Relaxed structures from a DFT study of interstitial Ni at the Ga core of the 30° Shockley partial in GaAs (F-43m)

They can include metastable forms and reference structures, such as a clean host or a free molecule. Learned potentials proposed many of the starting structures, and made any amorphous part.

The defect in the dipole's cell (As288Ga288Ni, charge +1, net moment 1 μB), relaxed in r2SCAN:
577
Lattice="21.4436 -19.6645 0.9696 20.3312 19.6645 -0.8532 0 0 16.0337" pbc="T T T"
As 12.495 9.408 -0.359
Ga 28.723 10.224 -0.286
As 17.196 6.132 -0.184
As 24.15 6.123 -0.154
Ga 19.516 6.941 -0.152
Ga 26.456 6.937 -0.206
As 19.49 9.394 -0.164
As 26.426 9.387 -0.209
Ga 14.832 10.21 -0.232
Ga 21.806 10.207 -0.158
As 14.86 12.674 -0.205
Ga 24.117 13.477 -0.15
Ga 17.261 3.681 -0.119
Ga 24.215 3.672 -0.103
As 21.807 12.662 -0.122
Ga 17.193 13.486 -0.131
As 24.139 15.931 -0.076
Ga 22.024 0.4 0.042
As 17.258 15.944 -0.045
Ga 19.59 16.779 -0.02
As 12.97 -0.457 0.142
Ga 15.214 0.413 0.052
Ga 26.856 -2.853 0.225
As 31.608 -3.561 0.331
Ga 12.988 -2.918 0.288
As 29.288 -6.935 0.402
Ga 10.73 -6.305 0.47
Ga 31.622 -6.099 0.528
As 10.758 -3.897 0.477
As 8.393 -7.007 0.597
Ga 6.102 -2.901 0.72
Ga 34.072 -2.896 0.842
As 6.14 -0.427 0.86
Ga 3.903 0.443 0.967
As 41.22 -0.421 1.102
Ga 38.933 0.423 1.167
As 4.221 2.885 1.205
Ni 32.204 -1.377 1.284
As 34.234 -0.333 1.277
Ga 6.583 3.686 1.268
As 6.637 6.144 1.37
Ga 34.5 3.751 1.504
As 34.53 6.191 1.535
Ga 8.982 6.926 1.558
Ga 11.329 10.243 1.621
As 11.427 2.808 1.683
As 32.199 2.998 1.674
As 13.689 6.13 1.722
Ga 29.907 6.998 1.671
As 29.892 9.436 1.694
As 9.583 -0.622 1.764
Ga 13.743 3.673 1.797
Ga 27.676 3.678 1.846
As 27.623 6.133 1.79
Ga 16.018 6.943 1.805
As 16.002 9.4 1.785
As 22.961 9.389 1.842
Ga 18.328 10.212 1.838
Ga 25.271 10.202 1.804
As 25.264 12.652 1.835
As 30.013 -0.439 1.895
As 18.433 2.857 1.909
As 25.381 2.857 1.906
Ga 20.744 3.672 1.917
As 20.679 6.123 1.86
Ga 22.991 6.937 1.851
As 18.343 12.669 1.875
Ga 20.663 13.487 1.893
As 23.221 -0.42 2.045
Ga 25.518 0.407 2.001
As 20.713 15.943 1.977
Ga 23.029 16.775 1.958
As 16.277 -0.415 2.113
Ga 11.766 0.395 2.075
Ga 18.575 0.408 2.067
As 18.732 -16.781 2.211
Ga 21.047 -15.954 2.177
As 21.043 -3.685 2.189
Ga 16.409 -2.868 2.216
Ga 23.354 -2.87 2.19
As 21.108 -13.501 2.252
Ga 16.503 -12.666 2.311
Ga 23.428 -12.685 2.262
As 16.504 -10.218 2.335
As 23.449 -10.229 2.29
Ga 18.813 -9.404 2.291
Ga 25.773 -9.419 2.334
As 18.79 -6.952 2.274
As 25.763 -6.962 2.307
Ga 21.101 -6.138 2.257
As 14.117 -3.704 2.307
As 28.046 -3.693 2.278
Ga 14.156 -6.158 2.352
Ga 28.087 -6.151 2.384
Ga 9.557 -3.011 2.408
Ga 30.369 -2.884 2.382
As 30.449 -10.26 2.486
Ga 11.877 -9.44 2.467
As 11.862 -6.998 2.496
Ga 32.1 0.722 2.526
As 32.802 -6.937 2.557
Ga 7.234 -6.201 2.615
As 7.252 -3.757 2.67
Ga 7.495 0.413 2.746
Ga 35.15 -6.163 2.764
As 35.217 -3.701 2.858
Ga 37.566 -2.885 2.941
As 2.833 -0.425 2.975
Ga 0.551 0.423 3.037
As 37.764 -0.425 3.145
Ga 35.494 0.422 3.31
As 7.797 2.827 3.26
As 35.621 2.893 3.476
Ga 10.171 3.584 3.609
As 10.164 6.07 3.595
Ga 33.383 6.992 3.561
Ga 31.089 3.858 3.694
As 31.052 6.269 3.68
Ga 12.493 6.927 3.701
As 12.496 9.403 3.654
Ga 28.736 10.224 3.718
As 14.927 2.854 3.845
As 28.853 2.854 3.832
As 17.19 6.125 3.825
Ga 26.463 6.948 3.798
As 19.49 9.394 3.844
As 26.432 9.398 3.797
Ga 14.829 10.213 3.779
Ga 21.808 10.21 3.85
As 14.853 12.677 3.813
As 21.917 2.854 3.93
Ga 17.253 3.671 3.893
Ga 24.217 3.673 3.905
As 24.159 6.125 3.852
Ga 19.512 6.938 3.857
As 21.818 12.667 3.884
Ga 17.185 13.488 3.882
Ga 24.132 13.487 3.857
As 24.183 15.946 3.93
As 26.646 -0.425 4.04
Ga 22.059 0.404 4.038
Ga 28.939 0.375 4.009
As 17.242 15.945 3.978
Ga 19.57 16.776 3.996
As 19.767 -0.418 4.061
Ga 15.056 0.41 4.086
As 22.186 -16.782 4.174
Ga 17.594 -15.95 4.237
Ga 24.516 -15.953 4.185
As 17.577 -3.689 4.217
As 24.532 -3.693 4.217
Ga 19.878 -2.869 4.184
As 12.733 -0.436 4.198
As 17.643 -13.495 4.301
As 24.584 -13.498 4.27
Ga 19.955 -12.678 4.265
Ga 26.916 -12.689 4.334
As 19.967 -10.223 4.293
Ga 22.283 -9.41 4.291
As 15.328 -6.963 4.341
As 22.265 -6.955 4.271
Ga 17.632 -6.141 4.28
Ga 24.585 -6.147 4.297
Ga 12.941 -2.885 4.299
Ga 26.849 -2.87 4.253
As 13.051 -10.239 4.438
As 26.948 -10.227 4.353
Ga 15.351 -9.41 4.352
As 29.293 -6.944 4.414
As 31.663 -3.614 4.429
Ga 29.282 -9.418 4.464
Ga 10.671 -6.142 4.487
Ga 31.624 -6.097 4.526
As 10.638 -3.663 4.5
As 8.384 -6.993 4.604
Ga 6.171 -2.902 4.722
As 6.416 -0.439 4.817
Ga 34.039 -2.847 4.852
Ga 4.091 0.416 4.938
Ga 32.236 0.673 4.979
As 41.149 -0.423 5.126
Ga 38.863 0.421 5.2
As 4.25 2.873 5.203
As 34.359 -0.431 5.298
Ga 6.598 3.675 5.262
As 6.647 6.136 5.367
Ga 34.515 3.774 5.506
As 34.536 6.208 5.551
Ga 8.987 6.924 5.56
Ga 11.329 10.244 5.632
As 11.386 2.785 5.714
As 32.227 3.01 5.66
As 13.677 6.112 5.736
Ga 29.901 7.009 5.712
As 29.889 9.444 5.714
Ga 13.723 3.649 5.815
Ga 27.67 3.679 5.823
As 27.619 6.135 5.793
Ga 16.009 6.933 5.814
As 15.999 9.392 5.792
As 22.96 9.387 5.849
Ga 18.326 10.207 5.845
Ga 25.269 10.197 5.812
As 25.258 12.646 5.849
As 18.438 2.857 5.914
As 25.376 2.854 5.912
Ga 20.748 3.672 5.923
As 20.681 6.123 5.866
Ga 22.992 6.935 5.855
As 18.345 12.664 5.88
Ga 20.665 13.486 5.896
As 30.234 -0.371 5.978
Ga 18.593 0.408 6.038
Ga 25.487 0.402 6.035
As 20.721 15.942 5.976
Ga 23.037 16.781 5.952
As 16.302 -0.421 6.059
As 23.197 -0.423 6.066
As 18.721 -16.784 6.226
Ga 21.038 -15.953 6.189
As 21.04 -3.686 6.203
Ga 16.41 -2.872 6.209
Ga 23.35 -2.873 6.201
As 21.103 -13.498 6.262
Ga 16.509 -12.658 6.322
Ga 23.423 -12.677 6.273
As 16.506 -10.211 6.349
As 23.45 -10.221 6.299
Ga 18.814 -9.401 6.303
Ga 25.776 -9.41 6.345
As 18.788 -6.95 6.288
As 25.773 -6.951 6.316
Ga 14.162 -6.161 6.346
Ga 21.099 -6.138 6.269
As 14.119 -3.709 6.284
As 28.07 -3.666 6.289
Ga 30.397 -2.81 6.343
Ga 11.626 0.383 6.272
Ga 11.877 -9.443 6.442
As 11.865 -7.003 6.437
Ga 28.099 -6.129 6.389
As 30.451 -10.264 6.494
As 32.794 -6.945 6.562
Ga 7.228 -6.214 6.634
Ga 9.524 -3.01 6.625
As 7.226 -3.774 6.715
Ga 35.132 -6.151 6.78
As 35.177 -3.69 6.875
As 2.869 -0.416 6.913
Ga 7.351 0.434 6.947
Ga 37.53 -2.877 6.958
Ga 0.58 0.423 6.99
As 37.707 -0.417 7.2
As 9.517 -0.616 7.255
Ga 35.419 0.451 7.348
As 7.759 2.852 7.289
As 35.605 2.906 7.49
Ga 10.149 3.601 7.632
As 10.155 6.08 7.607
Ga 33.371 7.004 7.574
Ga 31.076 3.749 7.694
As 31.067 6.195 7.684
Ga 12.489 6.929 7.711
As 12.496 9.403 7.662
Ga 28.722 10.225 7.731
As 28.81 2.889 7.839
As 17.196 6.132 7.833
Ga 26.456 6.935 7.807
As 26.427 9.386 7.805
Ga 14.83 10.212 7.784
As 14.857 12.674 7.812
Ga 28.976 0.446 7.927
As 14.948 2.853 7.852
As 21.913 2.851 7.94
Ga 17.261 3.681 7.897
Ga 24.216 3.671 7.913
As 24.151 6.122 7.861
Ga 19.516 6.941 7.864
As 19.489 9.394 7.853
Ga 21.806 10.207 7.858
As 21.807 12.661 7.894
Ga 17.189 13.487 7.885
Ga 24.117 13.477 7.866
As 24.14 15.931 7.941
As 26.687 -0.413 8.028
As 17.253 15.943 7.97
Ga 19.585 16.779 7.997
As 19.725 -0.415 8.077
Ga 15.214 0.414 8.069
Ga 22.026 0.4 8.054
As 22.195 -16.783 8.174
Ga 24.524 -15.955 8.183
As 17.56 -3.684 8.227
As 24.536 -3.686 8.223
Ga 19.863 -2.866 8.191
As 12.97 -0.457 8.158
Ga 17.585 -15.952 8.251
As 17.641 -13.497 8.313
As 24.588 -13.5 8.269
Ga 19.953 -12.679 8.277
Ga 26.922 -12.698 8.335
As 19.969 -10.224 8.302
Ga 22.285 -9.409 8.3
As 22.27 -6.954 8.279
Ga 17.619 -6.137 8.29
Ga 24.588 -6.141 8.302
Ga 12.988 -2.918 8.304
Ga 26.852 -2.86 8.251
As 13.029 -10.214 8.449
As 26.951 -10.233 8.359
Ga 15.339 -9.407 8.362
As 15.313 -6.957 8.353
As 29.292 -6.941 8.421
As 31.646 -3.595 8.419
Ga 29.282 -9.416 8.469
Ga 10.731 -6.306 8.487
Ga 31.62 -6.077 8.521
As 10.758 -3.897 8.493
As 8.393 -7.007 8.613
Ga 6.103 -2.901 8.737
Ga 34.003 -2.808 8.874
As 6.141 -0.427 8.876
Ga 3.903 0.443 8.982
As 41.225 -0.423 9.115
Ga 38.938 0.415 9.175
As 4.222 2.885 9.221
As 34.16 -0.366 9.296
Ga 6.583 3.685 9.285
As 6.637 6.143 9.387
Ga 34.49 3.755 9.528
As 34.528 6.194 9.556
Ga 8.982 6.926 9.575
Ga 11.327 10.249 9.638
As 11.428 2.808 9.7
As 32.191 3.001 9.696
As 13.689 6.132 9.742
Ga 29.904 7.005 9.694
As 29.891 9.441 9.714
As 9.583 -0.622 9.781
Ga 13.743 3.674 9.816
As 27.62 6.139 9.805
Ga 16.018 6.943 9.822
As 16.002 9.4 9.801
Ga 25.271 10.201 9.819
As 18.433 2.857 9.925
As 25.377 2.857 9.922
Ga 20.744 3.671 9.933
Ga 27.671 3.686 9.863
As 20.68 6.123 9.876
Ga 22.992 6.936 9.867
As 22.962 9.389 9.858
Ga 18.328 10.212 9.855
As 18.342 12.668 9.891
As 25.264 12.652 9.851
Ga 20.662 13.487 9.909
As 30.04 -0.406 9.965
Ga 25.506 0.406 10.019
As 20.713 15.942 9.991
Ga 23.029 16.774 9.974
As 16.278 -0.415 10.129
As 23.211 -0.421 10.059
Ga 11.766 0.395 10.092
Ga 18.576 0.408 10.082
As 18.733 -16.787 10.227
Ga 21.046 -15.955 10.193
As 21.037 -3.687 10.204
Ga 16.409 -2.867 10.233
Ga 23.345 -2.871 10.202
As 21.108 -13.501 10.269
Ga 16.5 -12.665 10.33
Ga 23.428 -12.684 10.279
As 23.449 -10.228 10.307
Ga 18.812 -9.404 10.308
As 18.788 -6.952 10.291
As 25.764 -6.959 10.323
Ga 21.099 -6.139 10.274
As 14.117 -3.703 10.324
As 28.044 -3.681 10.295
Ga 30.361 -2.82 10.328
As 16.503 -10.217 10.353
Ga 25.773 -9.417 10.35
Ga 14.157 -6.156 10.37
Ga 28.087 -6.138 10.393
Ga 9.558 -3.011 10.425
Ga 32.166 0.659 10.383
As 30.449 -10.261 10.502
Ga 11.876 -9.437 10.487
As 11.862 -6.996 10.514
As 32.793 -6.938 10.56
Ga 7.235 -6.201 10.632
As 7.252 -3.757 10.687
Ga 35.135 -6.154 10.773
Ga 7.494 0.414 10.763
As 35.192 -3.695 10.855
Ga 37.549 -2.889 10.952
As 2.836 -0.425 10.991
Ga 0.555 0.422 11.05
As 37.79 -0.436 11.16
Ga 35.511 0.37 11.253
As 7.797 2.827 11.277
As 35.619 2.857 11.478
Ga 10.171 3.585 11.627
As 10.164 6.071 11.612
Ga 33.379 6.992 11.58
Ga 31.08 3.853 11.707
As 31.05 6.265 11.698
Ga 12.491 6.932 11.72
As 12.493 9.41 11.672
Ga 28.736 10.226 11.738
As 17.191 6.125 11.842
Ga 26.461 6.953 11.814
As 26.431 9.402 11.814
Ga 14.828 10.215 11.793
As 14.85 12.678 11.819
As 14.928 2.854 11.862
As 21.915 2.854 11.947
As 28.837 2.868 11.851
Ga 17.254 3.671 11.91
Ga 24.214 3.674 11.921
As 24.158 6.126 11.869
Ga 19.513 6.938 11.874
As 19.491 9.393 11.86
Ga 21.809 10.209 11.866
As 21.818 12.666 11.901
Ga 17.183 13.485 11.898
Ga 24.132 13.486 11.873
As 24.183 15.945 11.946
Ga 28.898 0.391 11.978
As 17.241 15.942 11.985
Ga 19.57 16.775 12.009
As 19.763 -0.418 12.078
As 26.618 -0.42 12.062
Ga 15.058 0.41 12.103
Ga 22.054 0.404 12.054
As 22.187 -16.782 12.19
Ga 17.581 -15.96 12.248
Ga 24.516 -15.952 12.202
As 17.577 -3.69 12.234
As 24.517 -3.694 12.229
Ga 19.877 -2.869 12.201
As 12.733 -0.436 12.215
As 17.641 -13.503 12.316
As 24.585 -13.498 12.286
Ga 19.952 -12.682 12.281
Ga 26.917 -12.687 12.35
As 19.965 -10.226 12.309
Ga 22.281 -9.412 12.307
As 22.263 -6.958 12.288
Ga 17.631 -6.141 12.297
Ga 24.582 -6.147 12.31
Ga 12.941 -2.884 12.317
Ga 26.825 -2.864 12.252
As 26.949 -10.225 12.369
Ga 15.35 -9.41 12.369
As 15.328 -6.963 12.358
As 29.294 -6.936 12.424
As 31.65 -3.584 12.402
As 13.051 -10.239 12.457
Ga 29.283 -9.411 12.477
Ga 10.671 -6.141 12.505
Ga 31.619 -6.067 12.516
As 10.638 -3.662 12.518
As 8.384 -6.992 12.622
Ga 6.171 -2.902 12.739
As 6.416 -0.438 12.835
Ga 34.027 -2.846 12.853
Ga 32.248 0.658 12.865
Ga 4.09 0.417 12.956
As 41.161 -0.425 13.142
Ga 38.879 0.419 13.207
As 4.25 2.873 13.22
As 34.366 -0.436 13.273
Ga 6.599 3.676 13.278
As 6.648 6.138 13.383
Ga 34.512 3.754 13.5
As 34.537 6.193 13.563
Ga 8.988 6.927 13.576
Ga 11.324 10.259 13.649
As 11.386 2.785 13.731
As 32.229 2.976 13.653
Ga 29.903 7.006 13.729
As 29.89 9.442 13.733
Ga 13.723 3.649 13.832
Ga 27.662 3.694 13.833
As 13.678 6.114 13.752
As 27.615 6.145 13.812
Ga 16.01 6.934 13.83
As 15.999 9.394 13.807
Ga 25.269 10.197 13.831
As 30.232 -0.345 13.939
As 18.438 2.857 13.932
As 25.372 2.858 13.931
Ga 20.748 3.671 13.941
As 20.682 6.123 13.884
Ga 22.993 6.936 13.873
As 22.96 9.387 13.867
Ga 18.327 10.206 13.862
As 25.258 12.646 13.867
As 18.345 12.664 13.895
Ga 20.666 13.486 13.913
As 20.72 15.943 13.991
Ga 23.037 16.781 13.968
As 16.302 -0.421 14.077
As 23.187 -0.423 14.087
Ga 18.593 0.408 14.057
Ga 25.471 0.406 14.05
As 18.72 -16.785 14.236
Ga 21.037 -15.953 14.204
As 21.038 -3.688 14.221
Ga 16.411 -2.873 14.227
Ga 23.347 -2.872 14.218
As 21.103 -13.499 14.278
Ga 16.506 -12.664 14.335
Ga 23.423 -12.677 14.289
As 23.449 -10.222 14.315
Ga 18.813 -9.404 14.319
As 18.787 -6.952 14.305
As 25.771 -6.951 14.331
Ga 21.098 -6.14 14.286
As 14.119 -3.709 14.302
As 28.043 -3.665 14.285
Ga 30.346 -2.776 14.282
Ga 11.626 0.383 14.289
As 16.504 -10.216 14.365
Ga 25.775 -9.41 14.36
Ga 14.161 -6.161 14.363
Ga 28.097 -6.126 14.395
As 30.45 -10.259 14.507
Ga 11.877 -9.443 14.459
As 11.865 -7.003 14.454
As 32.786 -6.916 14.57
Ga 9.524 -3.009 14.642
Ga 7.228 -6.213 14.652
As 7.226 -3.773 14.733
Ga 35.136 -6.162 14.791
As 35.195 -3.7 14.86
As 2.87 -0.416 14.932
Ga 37.548 -2.88 14.971
Ga 0.581 0.423 15.01
Ga 7.351 0.434 14.964
As 37.732 -0.422 15.211
As 9.517 -0.615 15.272
Ga 35.445 0.435 15.29
As 7.759 2.853 15.306
As 35.605 2.894 15.496
Ga 10.149 3.602 15.649
As 10.155 6.082 15.623
Ga 33.373 6.996 15.584
Ga 31.084 3.726 15.685
As 31.073 6.178 15.697
Ga 12.489 6.931 15.726
As 28.808 2.9 15.846
Ga 28.974 0.463 15.875
As 14.948 2.852 15.868
As 26.689 -0.406 16.037
As 21.913 2.851 15.96
As 19.724 -0.416 16.097
As 22.194 -16.782 16.19
Ga 24.524 -15.955 16.2
As 17.561 -3.685 16.245
As 24.54 -3.685 16.242
Ga 19.865 -2.867 16.211
Ga 17.585 -15.956 16.261
As 17.64 -13.5 16.326
As 24.589 -13.499 16.286
Ga 19.952 -12.681 16.292
As 19.969 -10.225 16.318
Ga 22.285 -9.409 16.317
As 22.271 -6.954 16.296
Ga 17.619 -6.139 16.307
Ga 24.59 -6.141 16.319
Ga 26.923 -12.697 16.351
As 26.951 -10.231 16.375
Ga 15.339 -9.41 16.378
As 15.313 -6.959 16.369
As 13.029 -10.22 16.464
Ga 29.284 -9.416 16.485
